Relaxed structures: R-3m RbTmS2(10-11) on P42/mnm SnO2(100)

2 cells of RbTmS2(10-11) on 4 of SnO2(100), with [01-1-1] along [01-2]; the film is strained by +1.9% and −2.4% in the plane and −0.5% along its normal. The learned potential PET-MAD placed the film on the substrate, for up to three pairs of terminations. DFT then relaxed up to 6 Å on each side of the interface, with the rest of the substrate held and the rest of the film rigid, and the same atoms of each slab alone.

The interface (64 O, 12 Rb, 24 S, 32 Sn and 12 Tm atoms), relaxed in r2SCAN+rVV10:
144
Lattice="6.4097 4.7519 0 -6.4097 4.7519 0 0 0 53.76" pbc="T T F"
O -0.001 1.725 6.833
O -3.206 6.477 6.833
O -0.001 6.477 6.833
O 3.204 6.477 6.833
Sn -1.603 2.321 7.868
Sn 1.601 2.321 7.868
Sn -1.604 7.073 7.868
Sn 1.601 7.073 7.868
O -3.205 3.425 8.727
O 0 3.425 8.727
O 3.205 3.425 8.727
O 0 8.177 8.727
O -4.809 5.725 9.385
O -1.604 5.725 9.385
O 1.601 5.725 9.385
O 4.806 5.725 9.385
Sn -0.001 0.005 10.269
Sn -3.206 4.757 10.269
Sn -0.001 4.757 10.269
Sn 3.203 4.757 10.269
O -4.809 3.822 11.177
O -1.604 3.822 11.177
O 1.601 3.822 11.177
O 4.806 3.822 11.177
O 0 1.451 11.729
O -3.205 6.203 11.729
O 0 6.203 11.729
O 3.205 6.203 11.729
Sn -1.602 2.376 12.641
Sn 1.602 2.376 12.641
Sn -1.602 7.128 12.641
Sn 1.602 7.128 12.641
O -3.205 3.299 13.565
O 0 3.3 13.565
O 3.205 3.299 13.565
O 0 8.052 13.565
O -4.807 5.676 14.094
O -1.602 5.676 14.094
O 1.602 5.675 14.094
O 4.807 5.676 14.094
Sn 0 0 15.017
Sn -3.205 4.752 15.017
Sn 0 4.752 15.017
Sn 3.205 4.752 15.017
O -4.807 3.828 15.941
O -1.602 3.828 15.941
O 1.602 3.828 15.941
O 4.807 3.828 15.941
O 0 1.452 16.47
O -3.205 6.204 16.47
O 0 6.204 16.47
O 3.205 6.204 16.47
Sn -1.602 2.376 17.393
Sn 1.602 2.376 17.393
Sn -1.602 7.128 17.393
Sn 1.602 7.128 17.393
O -3.205 3.299 18.317
O 0 3.3 18.317
O 3.205 3.299 18.317
O 0 8.052 18.317
O -4.807 5.676 18.846
O -1.602 5.676 18.846
O 1.602 5.675 18.846
O 4.807 5.676 18.846
Sn 0 0 19.769
Sn -3.205 4.752 19.769
Sn 0 4.752 19.769
Sn 3.205 4.752 19.769
O -4.812 3.833 20.67
O -1.582 3.807 20.688
O 1.593 3.829 20.724
O 4.802 3.861 20.68
O -3.269 6.224 21.228
O -0.049 6.237 21.18
O 3.243 6.203 21.176
O 0.068 1.419 21.285
Sn -1.553 2.297 22.136
Sn 1.601 7.124 22.063
Sn -1.682 7.197 22.109
Sn 1.613 2.39 22.268
O -3.136 3.287 22.909
O -0.047 8.01 23.016
O 3.152 3.384 23.15
O -0.01 3.282 23.192
O 1.624 5.598 23.354
O -1.756 5.749 23.487
O 4.916 5.664 23.701
O -4.817 5.716 23.937
Sn -0.109 4.998 24.297
Sn -3.249 4.48 24.512
Sn 3.193 5.005 24.639
Sn -0.012 9.111 24.718
O 1.692 7.96 25.022
O 4.543 3.695 25.519
O -1.573 4.324 25.556
O 1.277 5.009 25.752
Rb 0.468 2.568 26.289
S 3.823 6.431 26.638
S -5.821 4.497 27.169
Tm 1.329 6.513 27.488
Tm 4.464 4.039 27.766
S -1.177 6.401 28.53
S 1.953 4.054 28.66
Rb -1.278 3.34 29.2
Rb -4.276 5.732 29.49
S 2.031 7.346 30.044
S 5.228 5.005 30.176
Tm 2.681 4.937 31.087
Tm -0.498 7.292 31.055
S 0.123 4.803 31.979
S -3.082 7.179 31.979
Rb 0.15 1.784 32.761
Rb -3.055 4.16 32.761
S 3.383 5.896 33.541
S 0.178 8.271 33.541
Tm 3.994 3.37 34.456
Tm 0.789 5.746 34.456
S 1.403 3.217 35.372
S -1.802 5.593 35.372
Rb -1.775 2.574 36.153
Rb -4.979 4.95 36.153
S 4.663 4.309 36.933
S 1.458 6.686 36.933
Tm 2.069 4.16 37.849
Tm -1.135 6.536 37.849
S -0.521 4.007 38.765
S -3.726 6.383 38.765
Rb -0.494 0.988 39.546
Rb -3.699 3.364 39.546
S 2.739 5.099 40.326
S -0.466 7.475 40.326
Tm 3.378 2.596 41.283
Tm 0.157 4.96 41.275
S 0.757 2.413 42.13
S -2.466 4.8 42.136
Rb 3.905 6.468 43.18
Rb 0.798 8.814 43.16
S 0.765 5.73 43.845
S 4.045 3.376 43.914
Tm 1.337 3.166 44.595
Tm -1.89 5.481 44.627
S -1.062 3.207 45.716
S -4.29 5.649 45.74
Rb 5.6 4.982 46.76

The strained slab of R-3m RbTmS2(10-11) alone (12 Rb, 24 S and 12 Tm atoms), relaxed in r2SCAN+rVV10:
48
Lattice="6.4097 4.7519 0 -6.4097 4.7519 0 0 0 34.56" pbc="T T F"
Rb 0.379 2.432 6.763
S 3.839 6.522 7.819
S 0.603 8.944 7.825
Tm 1.462 6.716 8.927
Tm 4.649 4.288 8.952
S 1.965 4.103 9.613
S -1.169 6.502 9.679
Rb -1.206 3.404 10.331
Rb -4.31 5.741 10.289
S 5.222 5.041 11.357
S 2.038 7.406 11.353
Tm 2.626 4.889 12.202
Tm -0.567 7.277 12.203
S 0.07 4.777 13.102
S -3.135 7.153 13.102
Rb 0.097 1.758 13.884
Rb -3.108 4.134 13.884
S 3.33 5.87 14.664
S 0.125 8.245 14.664
Tm 3.941 3.344 15.579
Tm 0.736 5.72 15.579
S 1.35 3.191 16.495
S -1.855 5.567 16.495
Rb -1.827 2.548 17.276
Rb -5.032 4.924 17.276
S 4.611 4.284 18.056
S 1.406 6.66 18.056
Tm 2.017 4.134 18.972
Tm -1.188 6.51 18.972
S -0.574 3.981 19.888
S -3.779 6.357 19.888
Rb -0.547 0.962 20.669
Rb -3.752 3.338 20.669
S 2.686 5.074 21.449
S -0.519 7.449 21.449
Tm 3.326 2.57 22.406
Tm 0.104 4.934 22.399
S 0.705 2.387 23.253
S -2.519 4.774 23.259
Rb 3.852 6.442 24.303
Rb 0.745 8.788 24.284
S 3.992 3.35 25.038
S 0.712 5.704 24.968
Tm 1.284 3.14 25.718
Tm -1.943 5.455 25.751
S -1.115 3.181 26.839
S -4.343 5.623 26.863
Rb 5.547 4.956 27.883
